Relaxed structures from a DFT study of interstitial H in amorphous In-Ga-Zn oxide (In:Ga:Zn = 2:1:3)

They can include metastable forms and reference structures, such as a clean host or a free molecule. Learned potentials proposed many of the starting structures, and made any amorphous part.

A periodic cell (Ga12HIn24O90Zn36, charge +1), relaxed in r2SCAN:
163
Lattice="12.7144 0 0 0 12.7144 0 0 0 12.7144" pbc="T T T"
O 1.732 3.283 0.142
Zn 10.178 11.026 0.151
O 12.14 11.219 0.347
O 9.121 0.028 0.59
Zn 7.725 9.203 0.613
Zn 12.633 9.275 0.64
O 11.822 1.507 0.692
O 5.824 0.268 1.009
Zn 9.883 1.882 0.963
O 2.349 6.019 1.043
O 1.793 9.276 1.037
Zn 5.215 11.181 1.012
In 3.446 4.207 1.123
Zn 4.609 7.388 1.089
Zn 10.096 7.468 1.077
O 1.877 0.48 1.284
O 9.624 9.437 1.262
Ga 0.092 12.695 1.256
Zn 0.202 2.988 1.397
O 11.745 4.593 1.379
In 7.14 5.821 1.412
O 6.54 7.835 1.351
Ga 0.46 5.974 1.464
O 12.054 7.565 1.498
O 5.091 5.481 1.811
O 7.072 10.638 1.793
In 7.572 0.001 2.124
O 9.038 6.058 2.121
O 4.259 10.474 2.576
O 9.713 2.346 2.877
O 3.565 3.183 2.929
In 2.557 9.235 2.934
Zn 2.463 1.372 2.962
O 6.91 1.819 2.968
In 10.429 4.469 3.045
O 4.321 7.86 3.035
O 12.197 12.44 2.975
In 6.065 9.194 3.113
O 0.916 2.646 3.156
O 0.595 5.607 3.32
In 9.288 10.096 3.374
Zn 10.617 0.732 3.482
Zn 12.026 7.837 3.507
Ga 4.872 6.146 3.558
O 9.044 12.186 3.593
O 7.957 8.579 3.719
Zn 5.13 2.218 3.806
In 2.075 4.34 3.961
O 1.122 8.259 3.991
O 3.907 0.754 4.076
Ga 8.031 2.669 4.104
O 10.76 6.375 4.137
O 6.541 6.055 4.259
In 8.605 6.696 4.319
O 10.94 9.261 4.303
O 8.691 4.405 4.41
O 2.104 10.782 4.492
In 4.122 11.511 4.509
O 6.069 10.682 4.604
O 3.692 5.427 4.716
Zn 12.631 2.406 4.818
In 0.327 11.938 4.806
O 11.262 3.68 4.919
O 6.205 2.994 5.283
O 11.205 0.416 5.401
O 1.206 1.075 5.387
In 12.154 5.598 5.526
O 8.634 1.889 5.696
O 1.098 4.266 5.845
O 8.869 10.47 5.812
Zn 6.375 4.831 5.87
In 1.385 9.012 5.893
In 9.156 12.553 5.936
O 3.455 8.518 6.075
Zn 3.799 6.663 6.151
Ga 7.026 10.594 6.155
O 8.925 7.418 6.295
In 10.335 8.973 6.29
O 12.582 10.539 6.268
In 9.571 3.821 6.366
O 0.061 7.348 6.499
O 4.264 11.087 6.632
Zn 6.654 1.693 6.664
O 7.136 12.356 6.825
Ga 1.845 1.552 7.014
O 5.5 6.218 7.068
Zn 11.514 1.057 7.196
O 7.882 4.871 7.215
O 6.42 9.17 7.171
O 11.009 5.102 7.33
Ga 4.565 9.337 7.268
O 3.028 2.921 7.36
Ga 2.008 4.413 7.429
O 2.802 6.062 7.746
In 7.318 7.231 7.66
O 10.411 2.63 7.939
Ga 4.068 12.386 7.87
O 9.977 12.671 7.946
O 2.314 0.076 8.041
O 5.106 1.176 8.017
O 0.289 1.879 8.036
O 1.248 9.164 8.139
Ga 12.549 10.363 8.1
O 10.882 9.534 8.239
O 7.641 1.966 8.538
In 0.711 6.961 8.453
Zn 11.9 3.66 8.663
Zn 10.034 5.935 8.736
Zn 6.652 0.144 8.817
Zn 7.325 3.905 8.817
O 0.82 4.763 8.816
Ga 9.351 1.485 8.885
In 4.519 5.87 9.005
Zn 4.056 2.504 9.089
O 4.302 9.054 9.088
O 8.892 7.508 9.169
H 4.848 10.515 9.211
O 4.947 11.516 9.283
O 5.433 3.949 9.403
O 12.424 11.658 9.365
Zn 1.065 0.698 9.468
O 11.629 6.879 9.622
Zn 10.433 11.75 9.63
O 6.162 6.977 9.675
Zn 2.447 9.201 9.68
O 8.725 4.76 10.009
O 2.376 2.367 10.145
In 10.49 8.611 10.152
O 7.667 12.097 10.184
O 1.782 7.443 10.255
O 10.085 0.946 10.516
O 11.991 3.472 10.718
Zn 7.792 10.367 10.689
In 1.392 4.134 10.831
O 3.429 5.13 10.802
Zn 5.404 8.558 10.822
In 7.934 6.64 10.875
O 9.78 10.465 10.951
O 2.28 10.645 10.965
Zn 4.001 11.651 10.999
Zn 0.073 7.367 11.239
Zn 0.373 11.105 11.216
O 0.624 0.487 11.325
Zn 5.237 4.353 11.333
O 4.208 0.741 11.44
Zn 11.713 1.646 11.391
O 7.356 8.74 11.45
O 12.205 9.153 11.389
Zn 8.391 0.53 11.553
O 7.133 1.986 11.619
Zn 8.068 3.648 11.56
Zn 2.624 6.59 11.835
In 10.953 4.872 12.023
O 9.853 6.769 11.959
In 2.373 1.399 12.121
O 6.879 5.232 12.133
O 0.274 5.703 12.107
O 4.068 7.823 12.075
O 4.902 10.313 12.055
Ga 5.575 1.504 12.436
Zn 3.1 9.563 12.451
O 4.733 3.114 12.695
O 9.565 3.483 12.698

A periodic cell (Ga12HIn24O90Zn36, charge +1), relaxed in HSE06:
163
Lattice="12.7144 0 0 0 12.7144 0 0 0 12.7144" pbc="T T T"
O 4.754 3.135 -0.001
O 1.743 3.28 0.134
Zn 10.183 11.015 0.132
O 12.142 11.22 0.347
O 9.122 0.027 0.576
Zn 7.703 9.206 0.611
Zn 12.642 9.27 0.64
O 11.837 1.504 0.693
O 5.861 0.277 0.998
Zn 9.902 1.873 0.982
O 2.343 5.997 1.042
Zn 5.219 11.204 1.026
In 3.449 4.206 1.121
Zn 4.601 7.394 1.1
Zn 10.1 7.453 1.065
O 1.796 9.284 1.053
O 9.611 9.431 1.247
O 1.866 0.489 1.275
Ga 0.09 12.691 1.262
Zn 0.214 2.987 1.399
O 11.744 4.589 1.406
In 7.132 5.845 1.413
O 6.529 7.843 1.362
Ga 0.459 5.977 1.474
O 12.05 7.561 1.508
O 5.093 5.496 1.812
O 7.077 10.642 1.808
In 7.591 0 2.113
O 9.022 6.051 2.133
O 4.263 10.477 2.579
Zn 2.481 1.391 2.941
O 9.733 2.34 2.886
O 3.576 3.212 2.929
In 2.555 9.26 2.939
O 6.934 1.8 2.974
O 4.323 7.877 3.047
O 12.215 12.444 2.984
In 10.431 4.467 3.065
In 6.061 9.205 3.115
O 0.95 2.674 3.153
O 0.61 5.625 3.327
In 9.27 10.085 3.339
Zn 10.615 0.709 3.509
Zn 12.015 7.837 3.524
Ga 4.879 6.162 3.556
O 9.045 12.158 3.575
O 7.948 8.578 3.717
Zn 5.146 2.219 3.798
In 2.093 4.372 3.954
O 1.099 8.319 3.982
O 3.919 0.756 4.054
Ga 8.044 2.657 4.107
O 6.548 6.049 4.245
O 10.755 6.363 4.162
In 8.599 6.695 4.31
O 10.882 9.242 4.319
O 8.7 4.392 4.41
O 2.127 10.801 4.473
In 4.119 11.524 4.501
O 6.039 10.67 4.612
O 3.694 5.458 4.71
Zn 12.685 2.451 4.815
In 0.348 11.938 4.801
O 11.27 3.678 4.923
O 6.22 2.986 5.278
O 11.191 0.366 5.411
O 1.193 1.069 5.397
In 12.158 5.58 5.537
O 8.653 1.879 5.689
O 1.11 4.242 5.831
O 8.82 10.492 5.823
Zn 6.409 4.83 5.857
In 1.393 8.985 5.898
In 9.146 12.551 5.945
O 3.448 8.513 6.109
Zn 3.813 6.659 6.176
Ga 6.986 10.615 6.162
O 8.871 7.417 6.29
In 10.225 8.991 6.273
O 12.649 10.539 6.251
In 9.578 3.816 6.362
O 0.204 7.252 6.492
O 4.272 11.1 6.631
Zn 6.653 1.694 6.665
O 7.124 12.369 6.822
Ga 1.837 1.546 7.015
O 5.525 6.213 7.076
Zn 11.503 1.055 7.18
O 7.898 4.846 7.205
O 6.406 9.186 7.185
O 11.001 5.101 7.327
Ga 4.554 9.353 7.28
O 3.015 2.911 7.36
Ga 2.01 4.408 7.42
In 7.295 7.252 7.674
O 2.84 6.024 7.767
O 10.413 2.63 7.931
Ga 4.067 12.39 7.872
O 9.962 12.676 7.944
O 2.318 0.079 8.038
O 5.101 1.175 8.023
O 0.281 1.867 8.028
O 1.226 9.143 8.146
Ga 12.544 10.351 8.067
O 10.88 9.515 8.172
O 7.644 1.967 8.532
In 0.727 6.944 8.466
Zn 11.909 3.652 8.663
Zn 10.015 5.929 8.738
Zn 6.652 0.152 8.821
Zn 7.326 3.905 8.811
O 0.832 4.756 8.814
Ga 9.35 1.492 8.872
In 4.541 5.849 9.006
Zn 4.051 2.511 9.079
O 4.295 9.077 9.098
O 8.885 7.526 9.169
H 4.819 10.527 9.222
O 4.927 11.523 9.289
O 5.434 3.949 9.412
O 12.412 11.623 9.351
Zn 1.065 0.694 9.457
O 11.621 6.898 9.593
Zn 10.44 11.782 9.635
O 6.161 6.973 9.678
Zn 2.433 9.195 9.678
O 8.703 4.774 10.001
In 10.508 8.634 10.091
O 2.376 2.367 10.15
O 7.649 12.098 10.197
O 1.76 7.438 10.267
O 10.078 0.955 10.503
O 12.005 3.482 10.72
Zn 7.807 10.36 10.669
In 1.401 4.128 10.828
O 3.432 5.13 10.802
Zn 5.392 8.556 10.835
In 7.944 6.646 10.874
O 9.785 10.456 10.916
O 2.274 10.64 10.967
Zn 4.003 11.653 11.009
Zn 0.039 7.347 11.226
Zn 0.369 11.099 11.208
O 0.611 0.487 11.304
Zn 5.248 4.362 11.342
Zn 11.704 1.658 11.394
O 7.349 8.74 11.445
O 12.175 9.136 11.398
Zn 8.376 0.552 11.547
O 4.184 0.737 11.497
O 7.119 2.009 11.614
Zn 8.079 3.665 11.58
Zn 2.627 6.585 11.833
In 10.971 4.854 12.05
O 9.849 6.712 11.973
In 2.343 1.395 12.115
O 6.897 5.252 12.144
O 0.269 5.696 12.118
O 4.054 7.831 12.088
O 4.891 10.324 12.08
Ga 5.57 1.518 12.443
Zn 3.09 9.572 12.454
O 9.603 3.441 12.661

A periodic cell (Ga12HIn24O90Zn36, charge +1), relaxed in r2SCAN:
163
Lattice="12.7144 0 0 0 12.7144 0 0 0 12.7144" pbc="T T T"
O 1.773 3.235 0.089
Zn 10.192 11.069 0.111
O 12.154 11.249 0.307
O 9.118 0.041 0.554
O 11.838 1.505 0.657
Zn 12.543 9.294 0.663
Zn 7.921 9.226 0.771
Zn 9.901 1.871 0.933
O 5.844 0.393 1.018
In 3.494 4.09 1.096
O 2.36 5.927 1.081
Zn 10.108 7.435 1.105
O 1.698 9.291 1.142
Zn 5.141 11.371 1.11
O 6.432 7.957 1.206
Ga 0.119 12.705 1.237
O 1.905 0.486 1.264
Zn 0.241 2.971 1.345
In 7.029 5.946 1.343
O 9.767 9.478 1.295
O 11.746 4.562 1.374
Zn 3.908 7.182 1.393
Ga 0.427 5.956 1.458
O 12.052 7.552 1.512
O 7.053 10.693 1.737
O 5.05 5.48 1.872
In 7.594 0.016 2.119
O 8.951 6.06 2.064
O 4.244 10.496 2.606
O 9.724 2.334 2.851
Zn 2.464 1.389 2.966
O 6.922 1.798 3.02
O 3.602 3.215 2.958
In 10.41 4.457 3.014
In 6.036 9.22 3.044
In 2.505 9.359 3.017
O 12.232 12.467 2.96
O 0.962 2.711 3.11
O 4.299 7.869 3.169
O 0.597 5.663 3.316
Zn 10.649 0.742 3.484
Zn 12.089 7.853 3.517
O 7.973 8.541 3.493
In 9.297 10.111 3.473
Ga 4.914 6.137 3.645
O 9.072 12.201 3.584
Zn 5.151 2.222 3.841
In 2.109 4.419 3.933
O 3.931 0.756 4.015
Ga 8.082 2.653 4.091
O 10.754 6.379 4.057
O 1.176 8.256 4.085
O 6.571 6.074 4.322
In 8.613 6.7 4.255
O 10.995 9.278 4.298
O 8.696 4.397 4.383
O 6.191 10.707 4.522
O 2.119 10.857 4.524
In 4.192 11.535 4.522
Zn 12.695 2.509 4.793
O 3.683 5.495 4.791
In 0.327 11.964 4.813
O 11.255 3.698 4.886
O 1.205 1.12 5.334
O 6.185 2.991 5.342
O 11.198 0.375 5.4
In 12.129 5.64 5.498
O 8.663 1.887 5.692
O 1.06 4.271 5.785
O 8.86 10.428 5.787
Zn 6.322 4.818 5.925
In 9.162 12.52 5.926
In 1.452 9.057 5.968
Zn 3.827 6.877 6.141
O 8.972 7.448 6.209
O 3.519 8.726 6.233
Ga 6.969 10.601 6.174
In 9.574 3.835 6.344
In 10.448 8.95 6.29
O 12.626 10.563 6.293
O 12.609 7.447 6.498
O 4.496 11.182 6.529
Zn 6.686 1.67 6.66
O 7.181 12.367 6.853
Ga 1.859 1.547 6.971
O 5.497 6.256 7.041
Zn 11.519 1.071 7.161
O 7.905 4.914 7.203
O 3.031 2.93 7.296
O 11.017 5.11 7.304
O 6.454 9.208 7.283
Ga 2.007 4.425 7.351
In 7.366 7.238 7.536
O 2.682 6.115 7.598
Ga 4.603 9.495 7.624
O 10.429 2.648 7.918
Ga 4.064 12.309 7.882
O 9.965 12.695 7.941
O 2.303 0.049 7.954
O 0.303 1.871 8.006
O 5.102 1.1 8.117
Ga 12.597 10.373 8.12
O 1.259 9.147 8.188
O 10.896 9.6 8.238
In 0.674 6.959 8.422
O 7.641 1.995 8.524
Zn 11.93 3.654 8.631
Zn 10.037 5.933 8.713
Zn 6.679 0.162 8.818
Zn 7.286 3.95 8.79
O 0.841 4.739 8.785
Ga 9.359 1.525 8.864
In 4.372 6.087 8.94
Zn 4.086 2.556 9.008
O 4.202 8.269 9.019
O 4.597 10.952 9.007
O 8.91 7.531 9.134
O 5.385 4.078 9.29
Zn 1.107 0.675 9.423
O 12.443 11.673 9.369
O 6.298 6.916 9.618
O 11.603 6.88 9.607
Zn 10.468 11.753 9.583
H 5.854 7.794 9.655
Zn 2.571 9.07 9.699
O 8.723 4.763 9.989
O 2.444 2.335 10.108
In 10.485 8.655 10.103
O 1.681 7.398 10.264
O 7.295 12.067 10.367
O 10.05 0.932 10.497
O 12.019 3.45 10.7
O 3.413 5.164 10.739
Zn 7.737 10.338 10.686
In 1.427 4.083 10.784
Zn 4.181 11.423 10.783
In 8.042 6.638 10.882
O 2.28 10.55 10.927
O 9.718 10.518 10.898
Zn 5.214 4.379 11.221
Zn 12.708 7.352 11.249
Zn 0.407 11.086 11.194
O 0.656 0.485 11.285
O 4.236 0.522 11.402
Zn 11.727 1.612 11.355
O 12.133 9.149 11.411
Zn 8.357 0.51 11.518
O 7.129 2.004 11.52
O 7.468 8.706 11.545
Zn 8.051 3.666 11.561
Zn 2.57 6.565 11.767
In 10.981 4.831 12.013
O 9.908 6.731 11.98
In 2.442 1.325 12.061
O 6.844 5.27 12.083
O 0.301 5.696 12.137
Zn 5.621 8.59 12.153
Ga 5.577 1.447 12.292
O 3.889 7.83 12.335
O 4.8 10.35 12.268
O 4.691 3.059 12.524
Zn 2.949 9.64 12.512
O 9.568 3.464 12.662

A periodic cell (Ga12HIn24O90Zn36, charge +1), relaxed in HSE06:
163
Lattice="12.7144 0 0 0 12.7144 0 0 0 12.7144" pbc="T T T"
O 1.79 3.227 0.08
Zn 10.196 11.056 0.098
O 12.155 11.246 0.307
O 9.116 0.042 0.541
O 11.857 1.498 0.654
Zn 12.556 9.285 0.663
Zn 7.901 9.233 0.756
Zn 9.923 1.86 0.936
O 5.866 0.397 1.008
In 3.498 4.092 1.095
O 2.355 5.908 1.105
Zn 10.111 7.429 1.095
Zn 5.152 11.377 1.096
O 1.901 0.49 1.248
O 6.426 7.967 1.209
O 1.703 9.295 1.151
Ga 0.123 12.695 1.239
Zn 0.257 2.969 1.342
In 7.024 5.969 1.343
O 9.746 9.477 1.29
O 11.751 4.561 1.405
Zn 3.886 7.177 1.413
Ga 0.423 5.968 1.489
O 12.043 7.557 1.54
O 7.063 10.7 1.746
O 5.056 5.498 1.876
In 7.598 0.024 2.104
O 8.936 6.072 2.074
O 4.242 10.504 2.588
Zn 2.489 1.404 2.94
O 9.769 2.324 2.853
O 6.95 1.797 3.032
O 3.616 3.245 2.956
In 10.43 4.477 3.037
In 6.02 9.234 3.035
In 2.496 9.403 3.017
O 12.261 12.454 2.966
O 0.997 2.73 3.1
O 4.299 7.887 3.178
O 0.61 5.67 3.341
In 9.233 10.121 3.438
Zn 10.66 0.697 3.498
Zn 12.035 7.892 3.55
O 7.943 8.542 3.502
Ga 4.924 6.158 3.645
O 9.062 12.196 3.562
Zn 5.17 2.241 3.857
In 2.132 4.438 3.929
O 3.948 0.77 3.995
Ga 8.169 2.628 4.042
O 10.747 6.38 4.093
O 1.117 8.359 4.057
In 8.604 6.707 4.247
O 6.579 6.069 4.314
O 10.888 9.284 4.339
O 8.711 4.386 4.366
O 6.173 10.73 4.489
O 2.164 10.893 4.511
In 4.199 11.56 4.504
Zn 0.024 2.54 4.777
O 3.68 5.535 4.779
In 0.357 11.957 4.813
O 11.269 3.701 4.884
O 1.185 1.111 5.338
O 11.18 0.317 5.404
O 6.134 2.997 5.384
In 12.159 5.618 5.495
O 8.682 1.896 5.671
O 1.089 4.23 5.774
O 8.742 10.482 5.789
Zn 6.351 4.824 5.916
In 9.134 12.533 5.928
In 1.449 9.001 5.981
Zn 3.836 6.867 6.178
O 8.905 7.458 6.207
Ga 6.827 10.68 6.195
In 9.581 3.845 6.334
O 3.505 8.724 6.282
In 10.232 9.049 6.286
O 12.697 10.555 6.274
O 0.136 7.3 6.489
O 4.61 11.198 6.514
Zn 6.693 1.688 6.649
O 7.168 12.426 6.855
Ga 1.852 1.535 6.964
Zn 11.508 1.065 7.136
O 5.521 6.263 7.054
O 7.925 4.908 7.192
O 3.025 2.903 7.305
Ga 2.019 4.403 7.346
O 11.014 5.116 7.289
O 6.436 9.238 7.313
O 2.739 6.055 7.633
In 7.337 7.265 7.553
Ga 4.589 9.459 7.667
O 2.306 0.028 7.916
O 10.438 2.652 7.898
Ga 4.063 12.285 7.868
O 9.946 12.705 7.935
O 0.298 1.845 7.998
Ga 12.594 10.352 8.083
O 5.079 1.067 8.175
O 1.237 9.123 8.206
O 10.884 9.591 8.173
In 0.715 6.924 8.446
O 7.654 2.016 8.518
Zn 11.941 3.645 8.627
Zn 10.031 5.944 8.697
Zn 6.698 0.222 8.84
Ga 9.369 1.542 8.848
Zn 7.29 3.971 8.784
O 0.859 4.716 8.785
Zn 4.081 2.547 9.012
In 4.397 6.054 8.955
O 4.453 10.895 8.998
O 8.912 7.552 9.135
O 4.207 8.221 9.056
O 5.385 4.077 9.305
Zn 1.108 0.642 9.396
O 12.432 11.632 9.352
O 6.316 6.911 9.625
O 11.604 6.901 9.574
Zn 10.473 11.786 9.581
H 5.832 7.765 9.663
Zn 2.558 9.057 9.702
O 8.711 4.777 9.985
O 2.44 2.324 10.115
In 10.508 8.675 10.051
O 1.665 7.385 10.286
O 7.292 12.055 10.358
O 10.047 0.945 10.482
O 12.035 3.462 10.707
Zn 7.756 10.323 10.652
In 1.441 4.068 10.782
O 3.412 5.153 10.759
Zn 4.149 11.427 10.789
In 8.065 6.642 10.883
O 2.265 10.53 10.948
O 9.726 10.511 10.864
Zn 5.23 4.387 11.237
Zn 12.675 7.328 11.239
Zn 0.398 11.069 11.185
O 0.649 0.474 11.256
O 4.221 0.521 11.438
Zn 11.732 1.619 11.351
O 12.102 9.129 11.421
Zn 8.345 0.516 11.507
O 7.119 2.014 11.513
O 7.464 8.702 11.541
Zn 8.066 3.675 11.574
Zn 2.572 6.558 11.777
In 2.417 1.315 12.049
In 11.003 4.816 12.043
O 9.915 6.683 11.992
O 6.869 5.287 12.095
O 0.295 5.697 12.166
Zn 5.612 8.587 12.154
Ga 5.571 1.46 12.298
O 4.804 10.353 12.258
O 3.882 7.825 12.357
Zn 2.957 9.633 12.522
O 4.719 3.08 12.55
O 9.6 3.436 12.639

A periodic cell (Ga12HIn24O90Zn36, charge +1), relaxed in r2SCAN:
163
Lattice="12.7144 0 0 0 12.7144 0 0 0 12.7144" pbc="T T T"
O 1.778 3.219 0.102
Zn 10.155 11.028 0.145
O 12.121 11.228 0.358
O 9.106 0.022 0.582
Zn 7.75 9.16 0.621
O 11.83 1.509 0.685
Zn 12.611 9.288 0.672
Zn 5.261 11.145 0.945
O 5.846 0.242 0.98
Zn 9.889 1.851 0.97
O 1.777 9.232 1.029
In 3.472 4.118 1.137
Zn 4.616 7.403 1.141
Zn 10.1 7.448 1.111
O 1.883 0.484 1.279
Zn 0.245 2.982 1.347
O 2.299 5.896 1.27
O 9.647 9.428 1.261
Ga 0.097 12.704 1.26
O 11.788 4.606 1.405
O 6.539 7.815 1.368
In 7.12 5.792 1.464
Ga 0.43 5.993 1.604
O 12.048 7.58 1.566
O 5.056 5.48 1.819
O 7.113 10.62 1.772
O 9.042 6.032 2.124
In 7.56 12.709 2.14
O 4.288 10.466 2.514
O 9.741 2.343 2.883
In 2.558 9.278 2.916
Zn 2.465 1.405 2.971
O 6.918 1.817 3.002
O 3.606 3.237 3.004
O 12.225 12.463 2.983
O 0.963 2.726 3.113
In 10.443 4.49 3.059
O 4.327 7.881 3.088
In 6.081 9.196 3.111
In 9.231 10.112 3.367
Zn 10.639 0.729 3.523
O 0.526 5.643 3.466
Ga 4.851 6.144 3.579
Zn 11.989 7.921 3.587
O 9.051 12.198 3.591
O 7.967 8.542 3.693
Zn 5.149 2.241 3.869
O 3.927 0.769 4.029
In 2.107 4.421 3.968
O 1.109 8.338 3.995
Ga 8.107 2.647 4.08
O 6.543 5.991 4.21
O 10.733 6.417 4.177
In 8.585 6.674 4.34
O 8.704 4.397 4.411
O 10.881 9.336 4.365
In 4.19 11.531 4.45
O 2.174 10.816 4.474
O 6.179 10.76 4.505
Zn 12.696 2.502 4.789
O 3.658 5.552 4.791
In 0.371 11.951 4.8
O 11.266 3.697 4.92
O 1.206 1.117 5.32
O 11.19 0.335 5.423
O 6.176 3.005 5.358
In 12.191 5.62 5.517
O 8.674 1.891 5.692
O 1.11 4.209 5.845
Zn 6.365 4.849 5.911
In 1.46 9.029 5.916
O 8.695 10.49 5.862
In 9.135 12.527 5.948
Zn 3.842 6.827 6.213
Ga 6.797 10.706 6.237
O 8.848 7.418 6.32
O 3.498 8.683 6.341
In 10.151 9.033 6.3
O 12.703 10.559 6.27
In 9.583 3.852 6.372
O 0.206 7.323 6.484
O 4.596 11.182 6.518
Zn 6.722 1.717 6.663
O 7.143 12.456 6.89
Ga 1.842 1.569 6.961
O 5.53 6.268 7.075
Zn 11.508 1.079 7.157
O 7.898 4.86 7.224
O 3.06 2.894 7.348
O 11.041 5.134 7.33
Ga 2.062 4.406 7.404
O 6.405 9.279 7.408
O 2.805 6.058 7.733
In 7.299 7.289 7.736
Ga 4.566 9.445 7.685
Ga 4.02 12.318 7.822
O 2.254 0.031 7.899
O 10.44 2.66 7.936
O 0.293 1.881 8.005
O 9.951 12.709 7.967
Ga 12.532 10.368 8.072
O 5.061 1.049 8.218
O 1.219 9.165 8.239
O 10.849 9.583 8.193
In 0.747 6.947 8.441
O 7.644 2.016 8.553
Zn 11.947 3.669 8.645
Zn 10.069 5.944 8.747
Zn 7.293 3.975 8.843
O 0.869 4.74 8.813
Zn 6.704 0.24 8.861
Ga 9.366 1.549 8.886
In 4.503 6.023 9.042
O 4.204 10.893 9.003
Zn 4.079 2.515 9.093
O 8.951 7.516 9.196
O 4.073 8.321 9.241
Zn 1.087 0.683 9.417
O 5.395 4.014 9.393
O 12.43 11.643 9.362
Zn 2.543 9.723 9.489
O 11.683 6.931 9.612
Zn 10.467 11.786 9.617
O 6.291 6.901 9.72
O 8.769 4.744 10.021
H 2.68 7.66 10.004
O 2.406 2.307 10.126
In 10.498 8.669 10.109
O 1.798 7.339 10.311
O 7.225 12.043 10.392
O 10.027 0.941 10.524
O 12.026 3.477 10.723
Zn 7.723 10.32 10.7
In 1.45 4.087 10.811
Zn 4.279 11.544 10.83
O 3.42 5.152 10.884
In 8.018 6.606 10.926
Zn 5.374 8.427 10.898
O 9.71 10.523 10.905
O 2.269 10.723 11.074
Zn 0.36 11.129 11.241
O 0.6 0.502 11.28
Zn 5.244 4.365 11.334
Zn 12.708 7.371 11.291
O 4.252 0.614 11.398
Zn 11.696 1.651 11.386
O 12.165 9.162 11.406
Zn 8.336 0.466 11.544
O 7.382 8.671 11.481
O 7.148 1.985 11.588
Zn 8.105 3.633 11.585
In 11.014 4.851 12.049
O 9.936 6.731 11.99
O 4.95 10.204 12.014
In 2.408 1.301 12.077
O 0.371 5.737 12.127
Zn 2.536 6.463 12.072
O 6.908 5.197 12.175
O 3.961 7.759 12.161
Ga 5.592 1.454 12.376
Zn 3.075 9.555 12.42
O 4.726 3.051 12.646
O 9.62 3.457 12.699

A periodic cell (Ga12HIn24O90Zn36, charge +1), relaxed in HSE06:
163
Lattice="12.7144 0 0 0 12.7144 0 0 0 12.7144" pbc="T T T"
O 1.792 3.225 0.097
Zn 10.163 11.017 0.123
O 12.126 11.229 0.353
O 9.107 0.018 0.57
Zn 7.732 9.166 0.616
O 11.851 1.504 0.681
Zn 12.623 9.282 0.668
Zn 5.258 11.165 0.949
O 5.881 0.251 0.968
Zn 9.914 1.837 0.966
In 3.482 4.117 1.146
Zn 10.108 7.437 1.099
O 1.779 9.24 1.058
Zn 4.621 7.404 1.16
O 9.638 9.422 1.246
O 1.878 0.499 1.267
Zn 0.261 2.979 1.347
O 2.296 5.873 1.281
Ga 0.105 12.697 1.259
O 11.787 4.602 1.421
O 6.542 7.818 1.379
In 7.124 5.811 1.451
Ga 0.429 5.993 1.613
O 12.047 7.577 1.579
O 5.074 5.487 1.83
O 7.112 10.622 1.78
O 9.032 6.031 2.134
In 7.572 12.702 2.129
O 4.294 10.467 2.516
O 9.793 2.322 2.877
In 2.566 9.296 2.93
Zn 2.489 1.425 2.951
O 6.95 1.792 3.033
O 3.616 3.265 3.011
O 12.255 12.447 2.985
O 0.994 2.752 3.109
In 10.461 4.514 3.076
O 4.343 7.895 3.1
In 6.083 9.209 3.116
In 9.231 10.094 3.328
Zn 10.649 0.672 3.531
O 0.524 5.653 3.474
Ga 4.87 6.158 3.584
Zn 11.988 7.925 3.605
O 9.053 12.163 3.57
O 7.966 8.546 3.695
Zn 5.165 2.248 3.9
O 3.943 0.767 4
Ga 8.205 2.611 4.024
In 2.12 4.454 3.963
O 1.104 8.38 4
O 6.55 5.998 4.232
O 10.723 6.415 4.203
In 8.573 6.675 4.337
O 8.716 4.374 4.386
O 10.841 9.324 4.38
In 4.194 11.545 4.448
O 6.152 10.744 4.519
O 2.198 10.832 4.46
Zn 0.019 2.539 4.777
O 3.653 5.591 4.777
In 0.402 11.955 4.797
O 11.273 3.704 4.919
O 1.193 1.119 5.327
O 11.18 0.293 5.426
O 6.098 3.01 5.42
In 12.193 5.614 5.527
O 8.69 1.882 5.666
O 1.124 4.212 5.833
Zn 6.374 4.846 5.917
In 1.467 9.013 5.923
O 8.65 10.509 5.893
In 9.128 12.517 5.954
Zn 3.848 6.824 6.236
O 8.797 7.421 6.319
In 10.065 9.04 6.284
O 0.054 10.57 6.26
Ga 6.753 10.734 6.253
In 9.585 3.852 6.359
O 3.486 8.684 6.375
O 0.288 7.267 6.477
O 4.602 11.2 6.523
Zn 6.768 1.734 6.64
O 7.134 12.482 6.88
Ga 1.832 1.57 6.96
Zn 11.495 1.081 7.14
O 5.545 6.281 7.092
O 7.914 4.835 7.206
O 11.032 5.135 7.321
O 3.041 2.89 7.353
Ga 2.061 4.408 7.401
O 6.389 9.305 7.438
Ga 4.552 9.442 7.71
O 2.828 6.035 7.752
In 7.274 7.326 7.751
Ga 3.997 12.305 7.835
O 2.239 0.033 7.889
O 10.437 2.664 7.92
O 9.938 0.005 7.96
O 0.281 1.879 7.995
Ga 12.525 10.363 8.044
O 10.848 9.57 8.133
O 1.188 9.143 8.243
O 5.022 1.011 8.296
In 0.753 6.938 8.444
O 7.647 2.024 8.54
Zn 11.951 3.666 8.639
Zn 10.044 5.944 8.737
Zn 7.288 3.984 8.832
O 0.872 4.742 8.811
Zn 6.701 0.259 8.857
Ga 9.365 1.56 8.872
In 4.518 6.022 9.045
O 4.149 10.869 9.002
Zn 4.073 2.523 9.085
O 8.948 7.539 9.198
O 4.07 8.3 9.258
Zn 1.086 0.689 9.404
O 5.389 4.028 9.398
O 12.413 11.615 9.352
Zn 2.513 9.669 9.505
O 11.676 6.944 9.583
Zn 10.464 11.814 9.614
O 6.299 6.901 9.724
O 8.749 4.758 10.011
H 2.683 7.616 10.009
O 2.4 2.315 10.134
In 10.521 8.692 10.051
O 1.787 7.347 10.312
O 7.268 12.041 10.362
O 10.026 0.956 10.51
O 12.038 3.49 10.727
Zn 7.747 10.311 10.666
In 1.457 4.089 10.808
Zn 4.213 11.537 10.834
O 3.412 5.159 10.887
In 8.027 6.614 10.919
Zn 5.362 8.428 10.919
O 9.726 10.512 10.875
O 2.248 10.693 11.078
Zn 0.351 11.125 11.229
O 0.598 0.501 11.259
Zn 5.244 4.375 11.337
Zn 12.673 7.344 11.273
Zn 11.699 1.66 11.38
O 12.14 9.138 11.415
Zn 8.325 0.483 11.535
O 4.221 0.598 11.454
O 7.374 8.677 11.475
O 7.131 1.998 11.579
Zn 8.11 3.643 11.593
O 9.934 6.677 12.003
O 4.928 10.217 12.023
In 2.384 1.31 12.072
In 11.025 4.832 12.07
O 0.37 5.734 12.14
Zn 2.53 6.46 12.083
O 6.923 5.214 12.177
O 3.953 7.757 12.185
Ga 5.581 1.462 12.377
Zn 3.067 9.55 12.438
O 4.741 3.069 12.66
O 9.643 3.425 12.67
